Relaxed structures: Ti7AlN2

In Ti7AlN2, every Ti atom was replaced by V, Zr or Hf. Each began in the structure of Ti7AlN2, and the atoms and the lattice relaxed within its symmetry.

Ti7AlN2 (Fm-3m), relaxed in BEEF-vdW (VASP):
{"group": "Fm-3m", "cell": {"a": 8.305}, "sites": [["Al", "4b", 0, 0, 0.5], ["N", "8c", 0.25, 0.25, 0.25], ["Ti", "4a", 0, 0, 0], ["Ti", "24d", 0, 0.25, 0.25]]}

Ti7AlN2 (Fm-3m), relaxed in BLYP (Quantum ESPRESSO):
{"group": "Fm-3m", "cell": {"a": 8.387}, "sites": [["Al", "4b", 0, 0, 0.5], ["N", "8c", 0.25, 0.25, 0.25], ["Ti", "4a", 0, 0, 0], ["Ti", "24d", 0, 0.25, 0.25]]}

Ti7AlN2 (Fm-3m), relaxed in LDA (SIESTA):
{"group": "Fm-3m", "cell": {"a": 8.161}, "sites": [["Al", "4b", 0, 0, 0.5], ["N", "8c", 0.25, 0.25, 0.25], ["Ti", "4a", 0, 0, 0], ["Ti", "24d", 0, 0.25, 0.25]]}

V7AlN2 (Fm-3m), unstable to distortion according to a learned potential, relaxed in PBEsol (our DFT code):
{"group": "Fm-3m", "cell": {"a": 7.784}, "sites": [["Al", "4b", 0, 0, 0.5], ["N", "8c", 0.25, 0.25, 0.25], ["V", "4a", 0, 0, 0], ["V", "24d", 0, 0.25, 0.25]]}

V7AlN2 (Fm-3m), unstable to distortion according to a learned potential, relaxed in BEEF-vdW (VASP):
{"group": "Fm-3m", "cell": {"a": 7.878}, "sites": [["Al", "4b", 0, 0, 0.5], ["N", "8c", 0.25, 0.25, 0.25], ["V", "4a", 0, 0, 0], ["V", "24d", 0, 0.25, 0.25]]}

V7AlN2 (Fm-3m), unstable to distortion according to a learned potential, relaxed in BLYP (Quantum ESPRESSO):
{"group": "Fm-3m", "cell": {"a": 7.958}, "sites": [["Al", "4b", 0, 0, 0.5], ["N", "8c", 0.25, 0.25, 0.25], ["V", "4a", 0, 0, 0], ["V", "24d", 0, 0.25, 0.25]]}

V7AlN2 (Fm-3m), unstable to distortion according to a learned potential, relaxed in HSE06 (our DFT code):
{"group": "Fm-3m", "cell": {"a": 7.773}, "sites": [["Al", "4b", 0, 0, 0.5], ["N", "8c", 0.25, 0.25, 0.25], ["V", "4a", 0, 0, 0], ["V", "24d", 0, 0.25, 0.25]]}

Zr7AlN2 (Fm-3m), relaxed in PBEsol (our DFT code):
{"group": "Fm-3m", "cell": {"a": 8.952}, "sites": [["Al", "4b", 0, 0, 0.5], ["N", "8c", 0.25, 0.25, 0.25], ["Zr", "4a", 0, 0, 0], ["Zr", "24d", 0, 0.25, 0.25]]}

Zr7AlN2 (Fm-3m), relaxed in BEEF-vdW (VASP):
{"group": "Fm-3m", "cell": {"a": 9.055}, "sites": [["Al", "4b", 0, 0, 0.5], ["N", "8c", 0.25, 0.25, 0.25], ["Zr", "4a", 0, 0, 0], ["Zr", "24d", 0, 0.25, 0.25]]}

Zr7AlN2 (Fm-3m), relaxed in BLYP (Quantum ESPRESSO):
{"group": "Fm-3m", "cell": {"a": 9.161}, "sites": [["Al", "4b", 0, 0, 0.5], ["N", "8c", 0.25, 0.25, 0.25], ["Zr", "4a", 0, 0, 0], ["Zr", "24d", 0, 0.25, 0.25]]}

Zr7AlN2 (Fm-3m), relaxed in HSE06 (our DFT code):
{"group": "Fm-3m", "cell": {"a": 9.005}, "sites": [["Al", "4b", 0, 0, 0.5], ["N", "8c", 0.25, 0.25, 0.25], ["Zr", "4a", 0, 0, 0], ["Zr", "24d", 0, 0.25, 0.25]]}

Hf7AlN2 (Fm-3m), relaxed in PBEsol (our DFT code):
{"group": "Fm-3m", "cell": {"a": 8.843}, "sites": [["Al", "4b", 0, 0, 0.5], ["Hf", "4a", 0, 0, 0], ["Hf", "24d", 0, 0.25, 0.25], ["N", "8c", 0.25, 0.25, 0.25]]}

Hf7AlN2 (Fm-3m), relaxed in BEEF-vdW (VASP):
{"group": "Fm-3m", "cell": {"a": 8.931}, "sites": [["Al", "4b", 0, 0, 0.5], ["Hf", "4a", 0, 0, 0], ["Hf", "24d", 0, 0.25, 0.25], ["N", "8c", 0.25, 0.25, 0.25]]}

Hf7AlN2 (Fm-3m), relaxed in BLYP (Quantum ESPRESSO):
{"group": "Fm-3m", "cell": {"a": 9.027}, "sites": [["Al", "4b", 0, 0, 0.5], ["Hf", "4a", 0, 0, 0], ["Hf", "24d", 0, 0.25, 0.25], ["N", "8c", 0.25, 0.25, 0.25]]}

Hf7AlN2 (Fm-3m), relaxed in HSE06 (our DFT code):
{"group": "Fm-3m", "cell": {"a": 8.919}, "sites": [["Al", "4b", 0, 0, 0.5], ["Hf", "4a", 0, 0, 0], ["Hf", "24d", 0, 0.25, 0.25], ["N", "8c", 0.25, 0.25, 0.25]]}

Hf7AlN2 (Fm-3m), relaxed in LDA (SIESTA):
{"group": "Fm-3m", "cell": {"a": 8.758}, "sites": [["Al", "4b", 0, 0, 0.5], ["Hf", "4a", 0, 0, 0], ["Hf", "24d", 0, 0.25, 0.25], ["N", "8c", 0.25, 0.25, 0.25]]}

Hf7AlN2 (Fm-3m), held on the lattice of Ti7AlN2, relaxed in r2SCAN (our DFT code):
{"group": "Fm-3m", "cell": {"a": 8.275}, "sites": [["Al", "4b", 0, 0, 0.5], ["Hf", "4a", 0, 0, 0], ["Hf", "24d", 0, 0.25, 0.25], ["N", "8c", 0.25, 0.25, 0.25]]}

Hf7AlN2 (Fm-3m), held on the lattice of Ti7AlN2, relaxed in PBEsol (our DFT code):
{"group": "Fm-3m", "cell": {"a": 8.215}, "sites": [["Al", "4b", 0, 0, 0.5], ["Hf", "4a", 0, 0, 0], ["Hf", "24d", 0, 0.25, 0.25], ["N", "8c", 0.25, 0.25, 0.25]]}

Hf7AlN2 (Fm-3m), held on the lattice of Ti7AlN2, relaxed in BEEF-vdW (VASP):
{"group": "Fm-3m", "cell": {"a": 8.305}, "sites": [["Al", "4b", 0, 0, 0.5], ["Hf", "4a", 0, 0, 0], ["Hf", "24d", 0, 0.25, 0.25], ["N", "8c", 0.25, 0.25, 0.25]]}

Hf7AlN2 (Fm-3m), held on the lattice of Ti7AlN2, relaxed in BLYP (Quantum ESPRESSO):
{"group": "Fm-3m", "cell": {"a": 8.386}, "sites": [["Al", "4b", 0, 0, 0.5], ["Hf", "4a", 0, 0, 0], ["Hf", "24d", 0, 0.25, 0.25], ["N", "8c", 0.25, 0.25, 0.25]]}

Hf7AlN2 (Fm-3m), held on the lattice of Ti7AlN2, relaxed in HSE06 (our DFT code):
{"group": "Fm-3m", "cell": {"a": 8.239}, "sites": [["Al", "4b", 0, 0, 0.5], ["Hf", "4a", 0, 0, 0], ["Hf", "24d", 0, 0.25, 0.25], ["N", "8c", 0.25, 0.25, 0.25]]}
